Relaxed structures from a DFT study of a regular Si-Si bond near the interface of SiO2 on Si(001) (model 3)

They can include metastable forms and reference structures, such as a clean host or a free molecule. Learned potentials proposed many of the starting structures, and made any amorphous part.

A periodic cell (H6O69Si133, charge +1, net moment 1 μB), relaxed in r2SCAN:
208
Lattice="10.8886 0 0 0 10.8886 0 0.5359 0.1607 30.0152" pbc="T T T"
O 2.814 8.21 0.131
O 8.323 2.723 0.228
Si 4.403 4.11 0.629
Si 1.656 7.12 0.578
Si 3.936 9.33 0.6
Si 1.291 1.308 0.702
Si 7.455 7.394 0.747
Si 9.146 9.109 0.728
Si 7.258 1.578 0.757
Si 9.434 3.797 0.81
Si 2.817 5.426 1.82
Si 2.842 0.055 1.943
Si 8.326 5.539 1.948
Si 5.581 8.228 1.919
Si 5.687 2.783 2.045
Si 0.098 8.224 1.951
Si 8.31 10.861 2.075
Si 0.051 2.647 2.154
Si 4.223 6.78 3.231
Si 4.235 1.401 3.307
Si 1.492 4.112 3.3
Si 1.466 9.59 3.318
Si 6.99 4.184 3.379
Si 9.72 6.809 3.355
Si 6.846 9.586 3.383
Si 9.638 1.289 3.491
Si 2.86 8.173 4.606
Si 5.54 0.06 4.742
Si 2.863 2.76 4.661
Si 8.3 2.759 4.733
Si 0.167 5.455 4.715
Si 5.56 5.491 4.693
Si 8.287 8.191 4.662
Si 0.155 10.872 4.783
Si 4.212 4.116 6.044
Si 1.526 6.84 6.037
Si 6.934 6.846 6.046
Si 4.182 9.535 6.034
Si 1.51 1.399 6.058
Si 6.922 1.415 6.082
Si 9.685 4.098 6.073
Si 9.641 9.524 6.077
Si 0.147 2.738 7.43
Si 5.566 2.772 7.421
Si 2.868 5.48 7.414
Si 8.3 5.47 7.394
Si 0.139 8.175 7.403
Si 5.57 8.205 7.404
Si 2.842 10.905 7.403
Si 8.298 10.924 7.418
Si 4.201 1.391 8.741
Si 9.662 1.387 8.796
Si 1.503 4.109 8.769
Si 6.941 4.127 8.773
Si 4.23 6.838 8.785
Si 9.665 6.823 8.752
Si 1.485 9.546 8.77
Si 6.928 9.568 8.768
Si 5.556 0.058 10.096
Si 2.872 2.751 10.119
Si 8.295 2.772 10.14
Si 5.597 5.482 10.148
Si 11.024 5.469 10.105
Si 2.859 8.202 10.138
Si 8.29 8.174 10.1
Si 11.016 10.889 10.141
Si 1.517 1.373 11.461
Si 6.88 1.426 11.466
Si 4.233 4.11 11.492
Si 9.653 4.163 11.491
Si 1.505 6.798 11.473
Si 6.958 6.841 11.519
Si 9.635 9.51 11.476
Si 4.237 9.585 11.478
Si 11.064 2.79 12.749
Si 8.207 10.886 12.749
Si 10.994 8.111 12.822
Si 5.604 8.238 12.84
Si 5.581 2.799 12.905
Si 2.904 5.48 12.851
Si 8.31 5.503 12.927
Si 2.905 10.952 12.851
Si 9.559 1.463 13.941
Si 1.553 9.456 14.073
Si 1.537 4.083 14.164
Si 4.264 6.889 14.199
Si 4.25 1.414 14.275
Si 6.919 4.183 14.311
Si 9.686 6.82 14.348
Si 6.931 9.576 14.261
Si 10.654 10.595 14.919
Si 8.271 2.655 15.498
Si 2.788 8.133 15.548
Si 2.864 2.762 15.611
Si 11.044 5.312 15.599
Si 5.636 5.667 15.68
Si 8.353 8.299 15.682
Si 5.529 10.886 15.658
O 1.885 1.721 16.51
O 10.683 10.925 16.659
Si 10.005 3.529 16.771
Si 7.153 1.155 16.933
Si 4.02 4.459 16.891
Si 1.69 6.518 16.894
Si 3.97 9.605 16.901
Si 0.422 1.612 17.19
Si 6.883 7.127 17.228
Si 9.347 9.848 17.168
O 2.852 5.49 17.433
H 3.046 10.528 17.615
O 8.239 10.956 17.554
O 6.647 2.026 18.204
O 4.847 3.937 18.188
H 9.659 3.883 18.164
O 0.994 7.242 18.178
Si 5.351 8.515 18.395
O 9.933 9.037 18.43
O 0.441 1.268 18.738
Si 6.199 3.413 18.902
O 7.432 4.476 18.861
O 9.512 6.417 18.931
Si 10.576 7.643 19.032
Si 7.922 6.022 19.124
O 5.972 9.783 19.253
O 4.718 7.482 19.511
Si 10.93 1.16 20.296
O 5.79 3.127 20.417
O 9.32 1.036 20.514
O 11.039 8.019 20.529
O 7.699 6.301 20.716
O 4.696 0.76 20.782
Si 5.639 10.343 20.751
O 0.709 10.668 20.83
O 0.594 2.505 20.95
O 3.215 2.864 21.068
Si 4.515 7.615 21.128
Si 4.703 2.302 21.284
O 7.038 10.762 21.414
O 1.572 4.875 21.509
O 3 7.183 21.48
O 4.857 9.152 21.529
Si 10.943 9.333 21.486
Si 8.591 0.142 21.674
Si 1.783 3.265 21.726
O 9.362 9.607 21.729
O 5.495 6.64 21.949
Si 6.99 6.082 22.172
Si 2.343 6.004 22.378
O 6.982 4.523 22.623
O 5.225 2.485 22.804
O 0.819 9.073 22.869
O 8.764 0.918 23.066
O 3.529 5.202 23.132
O 1.635 2.765 23.245
O 7.674 6.944 23.358
O 1.4 6.622 23.525
Si 6.23 3.473 23.618
H 2.094 3.219 23.961
Si 0.667 7.964 24.037
O 10.013 7.62 24.236
O 7.255 2.549 24.448
Si 8.123 1.186 24.52
O 5.383 4.339 24.691
Si 3.967 5.103 24.679
Si 8.556 7.169 24.701
O 7.205 10.79 24.93
O 2.788 4.206 25.346
O 4.088 6.568 25.329
O 1.284 8.516 25.403
O 9.361 1.41 25.531
O 8.653 5.765 25.517
O 7.975 8.348 25.657
O 5.458 8.826 25.729
H 2.796 10.518 25.776
Si 6.908 9.54 25.927
O 0.774 2.706 26.184
Si 4.571 7.655 26.433
Si 2.143 9.395 26.457
Si 2.06 3.567 26.643
Si 10.177 2.228 26.655
O 9.348 3.585 26.99
Si 8.964 5.163 26.99
O 3.273 8.384 27.071
O 3.139 2.6 27.35
O 5.304 4.152 27.428
O 6.963 10.166 27.428
O 5.436 6.831 27.537
O 1.673 4.789 27.614
O 10.203 6.016 27.633
O 1.154 9.981 27.597
O 5.409 1.444 27.717
O 10.375 1.191 27.89
O 7.627 5.344 27.874
Si 4.595 2.807 28.014
Si 6.039 5.439 28.113
Si 6.174 0.225 28.477
Si 0.584 5.544 28.534
Si 11.041 10.77 28.589
O 9.928 9.735 29.166
O 1.357 6.76 29.268
H 7.707 7.319 29.329
O 5.103 10.193 29.275
O 7.224 0.922 29.481
O 4.441 3.09 29.605
O 10.9 4.475 29.594
H 2.336 2.389 29.698
O 5.763 5.361 29.716
O 0.936 0.342 29.925

A periodic cell (H6O69Si133, charge +1, net moment 1 μB), relaxed in r2SCAN:
208
Lattice="10.8886 0 0 0 10.8886 0 0.5359 0.1607 30.0152" pbc="T T T"
O 8.32 2.699 0.247
O 2.807 8.191 0.153
Si 4.394 4.104 0.613
Si 1.651 7.098 0.587
Si 3.93 9.313 0.61
Si 1.279 1.276 0.694
Si 9.131 9.094 0.725
Si 7.245 1.556 0.755
Si 9.435 3.773 0.819
Si 7.444 7.369 0.752
Si 2.816 5.408 1.845
Si 5.575 8.204 1.937
Si 2.826 0.034 1.962
Si 5.668 2.766 2.049
Si 8.317 5.516 1.965
Si 0.083 8.206 1.964
Si 8.298 10.838 2.093
Si 0.051 2.616 2.167
Si 4.224 1.382 3.319
Si 1.487 4.086 3.314
Si 4.216 6.761 3.251
Si 1.452 9.566 3.332
Si 6.976 4.159 3.386
Si 9.71 6.787 3.369
Si 6.838 9.561 3.401
Si 9.629 1.268 3.502
Si 2.848 8.152 4.639
Si 2.853 2.736 4.694
Si 0.16 5.431 4.737
Si 5.554 5.47 4.723
Si 8.276 8.164 4.695
Si 5.529 0.039 4.765
Si 8.288 2.737 4.76
Si 0.141 10.844 4.815
Si 1.499 1.373 6.086
Si 6.912 1.389 6.107
Si 4.207 4.094 6.071
Si 9.678 4.075 6.095
Si 1.516 6.813 6.063
Si 6.925 6.82 6.08
Si 4.172 9.517 6.059
Si 9.627 9.495 6.108
Si 8.295 5.44 7.436
Si 11.018 8.143 7.445
Si 5.554 8.184 7.444
Si 2.835 10.882 7.448
Si 0.135 2.713 7.472
Si 5.56 2.747 7.462
Si 2.859 5.455 7.455
Si 8.282 10.897 7.46
Si 4.195 1.373 8.786
Si 9.648 1.359 8.833
Si 1.502 4.079 8.809
Si 6.94 4.093 8.815
Si 4.215 6.818 8.826
Si 9.662 6.783 8.797
Si 1.469 9.523 8.805
Si 6.905 9.547 8.811
Si 8.281 8.15 10.131
Si 2.867 2.725 10.183
Si 8.284 2.73 10.205
Si 11.021 5.422 10.168
Si 5.591 5.454 10.188
Si 2.835 8.182 10.188
Si 5.54 10.929 10.166
Si 11.011 10.874 10.19
Si 1.51 1.352 11.526
Si 4.24 4.087 11.547
Si 1.494 6.769 11.526
Si 6.956 6.813 11.543
Si 9.616 9.493 11.501
Si 4.184 9.586 11.532
Si 6.869 1.398 11.553
Si 9.67 4.087 11.555
Si 10.951 8.084 12.844
Si 5.573 8.22 12.833
Si 8.205 10.84 12.822
Si 11.052 2.705 12.88
Si 2.9 5.448 12.908
Si 8.316 5.451 12.938
Si 5.558 2.773 13.003
Si 2.844 10.923 12.964
Si 9.586 1.311 14.081
Si 1.424 9.431 14.138
Si 1.556 4.054 14.244
Si 4.272 6.889 14.219
Si 9.657 6.79 14.347
Si 6.881 9.524 14.271
Si 4.196 1.409 14.394
Si 6.963 4.158 14.361
Si 10.877 10.749 15.4
Si 2.806 8.173 15.537
Si 8.374 2.673 15.554
Si 11.095 5.387 15.613
Si 5.759 5.76 15.669
Si 8.259 8.195 15.66
Si 5.574 10.902 15.694
Si 3.042 2.973 15.777
O 1.06 0.895 16.084
Si 10.107 3.642 16.807
Si 7.258 1.148 16.948
Si 4.213 4.629 16.888
Si 1.783 6.563 16.913
Si 3.992 9.632 16.903
Si 9.402 9.758 16.93
Si 0.818 1.997 17.251
O 2.333 2.598 17.263
Si 6.907 7.132 17.269
O 3.007 5.608 17.441
O 8.34 10.905 17.451
H 3.076 10.566 17.618
O 6.74 1.991 18.244
O 5.007 4.003 18.16
H 9.707 4.019 18.174
O 1.068 7.211 18.22
O 9.987 8.994 18.256
Si 5.37 8.538 18.398
O 11.186 1.18 18.545
Si 6.304 3.403 18.906
O 7.55 4.451 18.907
O 9.552 6.433 18.954
Si 10.61 7.672 18.976
Si 7.977 6.016 19.141
O 5.982 9.82 19.244
O 4.763 7.511 19.533
Si 10.913 1.213 20.139
O 5.842 3.126 20.41
O 9.323 1.155 20.499
O 11.032 8.107 20.473
O 0.666 2.587 20.659
O 7.704 6.314 20.726
Si 5.646 10.397 20.731
O 4.663 0.787 20.762
O 0.697 10.755 20.755
O 3.251 2.953 21.021
Si 4.551 7.66 21.142
Si 4.712 2.334 21.247
O 1.579 4.952 21.398
Si 10.931 9.422 21.414
O 7.034 10.878 21.379
O 3.025 7.254 21.481
O 4.91 9.194 21.541
Si 8.592 0.239 21.633
Si 1.772 3.333 21.564
O 9.351 9.698 21.666
O 5.505 6.674 21.984
Si 6.999 6.099 22.177
Si 2.322 6.059 22.315
O 6.975 4.542 22.642
O 5.205 2.503 22.783
O 0.79 9.155 22.811
O 8.745 0.967 23.06
O 1.5 2.81 23.066
O 3.471 5.234 23.106
O 1.344 6.676 23.437
O 7.707 6.954 23.358
Si 6.198 3.487 23.609
H 1.955 3.219 23.809
Si 0.664 8.039 23.969
O 10.019 7.716 24.266
Si 8.085 1.199 24.507
O 7.205 2.557 24.464
Si 3.912 5.11 24.644
O 5.331 4.351 24.672
Si 8.575 7.199 24.699
O 7.18 10.79 24.915
O 2.736 4.199 25.305
O 4.031 6.563 25.33
O 1.349 8.58 25.313
O 9.308 1.413 25.545
O 8.703 5.792 25.514
O 7.949 8.347 25.668
O 5.431 8.817 25.716
H 2.818 10.579 25.843
Si 6.879 9.539 25.909
O 0.751 2.677 26.158
Si 4.537 7.65 26.418
Si 2.144 9.421 26.438
Si 10.151 2.223 26.647
Si 2.03 3.554 26.603
O 9.354 3.598 26.998
Si 8.962 5.176 26.986
O 3.252 8.394 27.071
O 3.116 2.602 27.327
O 5.292 4.14 27.419
O 6.928 10.162 27.417
O 5.399 6.824 27.529
O 1.633 4.766 27.591
O 1.106 9.955 27.569
O 5.376 1.435 27.733
O 10.179 6.022 27.682
O 7.605 5.351 27.843
O 10.356 1.189 27.892
Si 4.566 2.806 28.001
Si 6.019 5.436 28.091
Si 6.152 0.215 28.474
Si 0.574 5.522 28.539
Si 11.02 10.758 28.571
O 9.905 9.73 29.17
O 1.37 6.723 29.279
H 7.69 7.291 29.336
O 5.095 10.182 29.293
O 7.212 0.908 29.478
O 4.406 3.096 29.594
O 10.907 4.452 29.612
H 2.33 2.364 29.699
O 5.755 5.351 29.702
O 0.931 0.314 29.908

A periodic cell (H6O69Si133, charge +2), relaxed in r2SCAN:
208
Lattice="10.8886 0 0 0 10.8886 0 0.5359 0.1607 30.0152" pbc="T T T"
O 8.326 2.698 0.249
O 2.808 8.192 0.154
Si 4.396 4.102 0.595
Si 1.651 7.097 0.571
Si 3.934 9.313 0.598
Si 1.278 1.27 0.676
Si 7.248 1.554 0.739
Si 7.442 7.363 0.736
Si 9.129 9.09 0.706
Si 9.443 3.773 0.808
Si 2.82 5.407 1.842
Si 5.579 8.2 1.932
Si 2.827 0.033 1.956
Si 5.668 2.764 2.042
Si 8.316 5.514 1.96
Si 0.081 8.207 1.958
Si 8.302 10.834 2.088
Si 0.062 2.614 2.16
Si 4.217 6.761 3.241
Si 4.226 1.378 3.309
Si 1.491 4.086 3.307
Si 1.454 9.564 3.319
Si 6.976 4.156 3.375
Si 9.711 6.786 3.361
Si 6.841 9.557 3.393
Si 9.633 1.269 3.487
Si 2.851 8.15 4.639
Si 2.856 2.732 4.693
Si 0.162 5.43 4.735
Si 5.556 5.469 4.721
Si 8.279 8.161 4.696
Si 5.531 0.036 4.761
Si 8.289 2.734 4.758
Si 0.142 10.84 4.811
Si 1.499 1.369 6.078
Si 6.914 1.385 6.1
Si 4.21 4.092 6.064
Si 9.68 4.074 6.088
Si 1.517 6.81 6.058
Si 6.927 6.818 6.076
Si 4.175 9.515 6.054
Si 9.63 9.493 6.103
Si 8.297 5.436 7.439
Si 0.134 8.14 7.449
Si 5.555 8.181 7.447
Si 0.136 2.71 7.473
Si 5.563 2.744 7.464
Si 2.862 5.452 7.457
Si 2.838 10.878 7.45
Si 8.283 10.893 7.463
Si 4.195 1.372 8.783
Si 9.648 1.357 8.83
Si 1.503 4.076 8.805
Si 6.941 4.092 8.813
Si 4.215 6.816 8.824
Si 9.663 6.782 8.796
Si 1.471 9.522 8.804
Si 6.906 9.545 8.81
Si 8.282 8.147 10.138
Si 2.869 2.723 10.189
Si 8.285 2.728 10.212
Si 11.023 5.419 10.174
Si 5.592 5.452 10.194
Si 2.837 8.179 10.195
Si 5.541 10.927 10.173
Si 11.012 10.872 10.196
Si 1.509 1.352 11.527
Si 4.239 4.087 11.548
Si 1.494 6.768 11.528
Si 6.956 6.812 11.546
Si 9.616 9.493 11.503
Si 4.183 9.586 11.534
Si 6.866 1.4 11.556
Si 9.669 4.087 11.557
Si 5.574 8.22 12.845
Si 8.204 10.84 12.83
Si 11.054 2.704 12.893
Si 2.9 5.447 12.917
Si 8.317 5.451 12.949
Si 10.952 8.083 12.853
Si 5.558 2.774 13.014
Si 2.843 10.923 12.972
Si 9.579 1.317 14.085
Si 1.422 9.435 14.142
Si 4.268 6.89 14.226
Si 1.554 4.057 14.251
Si 6.88 9.527 14.279
Si 4.192 1.412 14.399
Si 6.961 4.161 14.369
Si 9.657 6.791 14.355
Si 10.874 10.752 15.41
Si 2.804 8.178 15.548
Si 8.374 2.676 15.568
Si 11.095 5.389 15.627
Si 5.758 5.766 15.681
Si 8.259 8.198 15.672
Si 5.572 10.905 15.703
Si 3.043 2.977 15.792
O 1.054 0.912 16.074
Si 10.105 3.647 16.822
Si 4.212 4.635 16.905
Si 1.781 6.569 16.927
Si 3.99 9.638 16.91
Si 9.402 9.762 16.947
Si 7.254 1.152 16.961
Si 0.816 1.996 17.262
O 2.332 2.598 17.271
Si 6.909 7.134 17.278
O 3.006 5.614 17.448
O 8.336 10.908 17.456
H 3.073 10.571 17.622
O 6.736 1.997 18.249
O 5.008 4.01 18.171
H 9.707 4.024 18.189
O 1.066 7.221 18.227
O 9.987 8.999 18.267
Si 5.37 8.544 18.409
O 11.181 1.163 18.54
Si 6.304 3.408 18.92
O 7.551 4.455 18.907
O 9.552 6.438 18.955
Si 10.61 7.677 18.992
Si 7.981 6.017 19.153
O 5.978 9.829 19.244
O 4.76 7.512 19.532
Si 10.915 1.209 20.14
O 5.845 3.128 20.421
O 9.326 1.153 20.498
O 11.031 8.11 20.485
O 0.672 2.59 20.637
O 7.705 6.317 20.731
Si 5.647 10.399 20.739
O 4.667 0.79 20.77
O 0.703 10.755 20.759
O 3.252 2.955 21.018
Si 4.547 7.66 21.144
Si 4.711 2.336 21.257
O 1.578 4.954 21.389
Si 10.938 9.427 21.428
O 7.039 10.871 21.38
O 3.02 7.255 21.477
O 4.91 9.193 21.541
Si 8.595 0.242 21.639
Si 1.77 3.334 21.554
O 9.359 9.705 21.682
O 5.501 6.668 21.979
Si 6.995 6.098 22.182
Si 2.319 6.058 22.311
O 6.977 4.541 22.643
O 5.201 2.508 22.793
O 0.801 9.157 22.822
O 8.742 0.982 23.059
O 1.487 2.808 23.052
O 3.47 5.232 23.099
O 1.344 6.671 23.437
O 7.696 6.958 23.362
Si 6.198 3.491 23.615
H 1.95 3.207 23.796
Si 0.664 8.033 23.971
O 10.015 7.713 24.253
Si 8.081 1.203 24.507
O 7.201 2.56 24.475
Si 3.91 5.113 24.637
O 5.334 4.364 24.673
Si 8.575 7.199 24.695
O 7.179 10.789 24.909
O 2.739 4.194 25.298
O 4.02 6.565 25.328
O 1.338 8.562 25.327
O 8.705 5.791 25.51
O 9.302 1.41 25.551
O 7.955 8.346 25.671
O 5.434 8.814 25.706
H 2.806 10.575 25.822
Si 6.882 9.536 25.899
O 0.749 2.674 26.15
Si 4.536 7.652 26.409
Si 2.143 9.418 26.431
Si 10.15 2.224 26.643
Si 2.028 3.552 26.591
O 9.358 3.6 27.004
Si 8.961 5.175 26.98
O 3.259 8.403 27.071
O 3.11 2.6 27.326
O 5.288 4.139 27.417
O 6.928 10.158 27.41
O 5.397 6.825 27.525
O 1.631 4.764 27.581
O 1.116 9.958 27.573
O 5.375 1.435 27.729
O 10.173 6.025 27.685
O 7.604 5.349 27.841
O 10.361 1.195 27.895
Si 4.561 2.804 27.99
Si 6.018 5.437 28.078
Si 6.154 0.215 28.459
Si 0.575 5.522 28.524
Si 11.02 10.759 28.562
O 9.901 9.727 29.158
O 1.373 6.723 29.27
H 7.684 7.283 29.323
O 5.099 10.186 29.291
O 7.215 0.906 29.469
O 4.401 3.092 29.59
O 10.917 4.458 29.612
H 2.326 2.348 29.674
O 5.755 5.352 29.695
O 0.916 0.304 29.918

A periodic cell (H6O69Si133, charge +2), relaxed in r2SCAN:
208
Lattice="10.8886 0 0 0 10.8886 0 0.5359 0.1607 30.0152" pbc="T T T"
O 2.813 8.208 0.137
O 8.328 2.718 0.234
Si 4.402 4.105 0.615
Si 1.654 7.117 0.567
Si 3.939 9.328 0.591
Si 1.288 1.299 0.689
Si 7.26 1.573 0.747
Si 7.451 7.386 0.734
Si 9.141 9.102 0.712
Si 9.44 3.794 0.804
Si 2.819 5.422 1.821
Si 2.841 0.052 1.942
Si 8.322 5.534 1.947
Si 0.093 8.221 1.948
Si 5.582 8.221 1.917
Si 5.684 2.777 2.044
Si 8.313 10.852 2.076
Si 0.06 2.642 2.152
Si 4.221 6.776 3.225
Si 4.233 1.397 3.303
Si 1.491 4.11 3.297
Si 9.717 6.806 3.349
Si 1.462 9.585 3.31
Si 6.987 4.178 3.372
Si 6.845 9.58 3.379
Si 9.638 1.289 3.482
Si 2.858 8.169 4.607
Si 5.537 0.056 4.742
Si 2.861 2.756 4.663
Si 8.298 2.755 4.737
Si 0.165 5.452 4.713
Si 5.559 5.488 4.694
Si 8.284 8.185 4.664
Si 0.154 10.864 4.786
Si 4.21 4.113 6.043
Si 1.522 6.835 6.034
Si 6.933 6.841 6.046
Si 4.179 9.532 6.031
Si 1.508 1.396 6.055
Si 6.919 1.41 6.081
Si 9.683 4.096 6.07
Si 9.633 9.52 6.077
Si 0.144 2.733 7.428
Si 5.564 2.769 7.422
Si 2.864 5.477 7.417
Si 8.298 5.464 7.396
Si 0.138 8.169 7.403
Si 5.565 8.201 7.404
Si 2.842 10.9 7.408
Si 8.29 10.92 7.425
Si 4.198 1.392 8.744
Si 9.656 1.386 8.793
Si 1.498 4.103 8.768
Si 6.935 4.124 8.773
Si 4.227 6.837 8.784
Si 9.661 6.818 8.754
Si 1.479 9.542 8.768
Si 6.916 9.564 8.773
Si 5.548 0.058 10.111
Si 2.869 2.751 10.122
Si 8.29 2.768 10.14
Si 5.592 5.48 10.149
Si 11.021 5.461 10.107
Si 2.855 8.201 10.136
Si 8.282 8.169 10.098
Si 11.01 10.887 10.138
Si 1.511 1.366 11.457
Si 6.882 1.426 11.472
Si 4.234 4.105 11.494
Si 9.645 4.157 11.494
Si 1.511 6.789 11.468
Si 6.953 6.838 11.519
Si 9.633 9.503 11.469
Si 4.223 9.578 11.488
Si 11.07 2.788 12.747
Si 10.986 8.092 12.802
Si 5.598 8.234 12.84
Si 8.206 10.87 12.75
Si 5.581 2.796 12.91
Si 2.909 5.476 12.854
Si 8.302 5.498 12.928
Si 2.885 10.955 12.864
Si 9.543 1.465 13.946
Si 1.535 9.422 14.074
Si 1.534 4.087 14.165
Si 4.265 6.888 14.204
Si 4.244 1.414 14.279
Si 6.914 4.184 14.318
Si 9.688 6.812 14.336
Si 6.916 9.581 14.258
Si 10.697 10.647 14.929
Si 8.269 2.663 15.509
Si 2.868 2.773 15.611
Si 11.046 5.318 15.603
Si 2.793 8.13 15.556
Si 8.366 8.316 15.647
Si 5.648 5.683 15.688
Si 5.523 10.89 15.665
O 1.88 1.729 16.497
O 10.687 10.941 16.657
Si 10.003 3.544 16.781
Si 7.149 1.159 16.941
Si 4.029 4.467 16.901
Si 1.694 6.519 16.903
Si 3.967 9.609 16.907
Si 0.428 1.637 17.205
Si 6.905 7.15 17.238
Si 9.355 9.862 17.168
O 2.855 5.489 17.437
O 8.238 10.954 17.547
H 3.038 10.532 17.616
O 6.655 2.031 18.212
O 4.851 3.931 18.189
H 9.652 3.897 18.171
O 1.002 7.247 18.182
Si 5.359 8.533 18.402
O 9.934 9.028 18.409
O 0.447 1.27 18.742
Si 6.204 3.418 18.912
O 7.431 4.488 18.851
O 9.524 6.416 18.932
Si 10.584 7.644 19.038
Si 7.936 6.025 19.135
O 5.969 9.809 19.248
O 4.743 7.486 19.509
Si 10.934 1.173 20.306
O 5.798 3.136 20.425
O 9.324 1.048 20.514
O 11.041 8.037 20.527
O 7.709 6.301 20.721
O 4.693 0.773 20.786
Si 5.639 10.36 20.754
O 0.714 10.682 20.837
O 0.599 2.524 20.94
O 3.22 2.883 21.065
Si 4.528 7.621 21.129
Si 4.704 2.314 21.292
O 7.041 10.778 21.409
O 1.575 4.891 21.507
O 3.011 7.189 21.471
O 4.865 9.16 21.523
Si 10.945 9.347 21.493
Si 8.594 0.154 21.675
Si 1.787 3.281 21.724
O 9.363 9.618 21.727
O 5.506 6.647 21.95
Si 6.998 6.085 22.18
Si 2.352 6.015 22.376
O 6.989 4.526 22.629
O 5.225 2.494 22.811
O 0.82 9.083 22.874
O 8.766 0.929 23.066
O 3.537 5.209 23.129
O 1.635 2.773 23.238
O 7.685 6.95 23.359
O 1.418 6.636 23.526
Si 6.234 3.479 23.625
H 2.099 3.219 23.956
Si 0.676 7.973 24.041
O 10.025 7.617 24.243
Si 8.123 1.188 24.521
O 7.255 2.551 24.457
O 5.388 4.349 24.696
Si 3.969 5.107 24.677
Si 8.566 7.17 24.703
O 7.207 10.789 24.925
O 2.791 4.204 25.341
O 4.081 6.569 25.334
O 1.291 8.527 25.407
O 9.358 1.405 25.537
O 8.656 5.764 25.517
O 7.984 8.348 25.66
O 5.464 8.822 25.724
H 2.802 10.532 25.785
Si 6.913 9.538 25.92
O 0.775 2.702 26.177
Si 4.573 7.657 26.431
Si 2.152 9.404 26.459
Si 2.06 3.563 26.632
Si 10.179 2.226 26.652
O 9.354 3.584 26.995
Si 8.964 5.16 26.987
O 3.282 8.393 27.076
O 3.136 2.595 27.346
O 5.301 4.15 27.429
O 6.966 10.162 27.424
O 5.436 6.832 27.54
O 1.672 4.783 27.609
O 10.2 6.015 27.638
O 1.165 9.982 27.609
O 5.411 1.443 27.718
O 10.381 1.194 27.895
O 7.627 5.339 27.874
Si 4.592 2.804 28.006
Si 6.04 5.438 28.106
Si 6.176 0.221 28.467
Si 0.585 5.541 28.525
Si 11.041 10.769 28.585
O 9.922 9.731 29.156
O 1.361 6.757 29.262
H 7.697 7.311 29.318
O 5.106 10.192 29.274
O 7.227 0.914 29.479
O 4.433 3.084 29.602
O 10.908 4.478 29.598
H 2.33 2.37 29.675
O 5.764 5.357 29.714
O 0.916 0.331 29.94
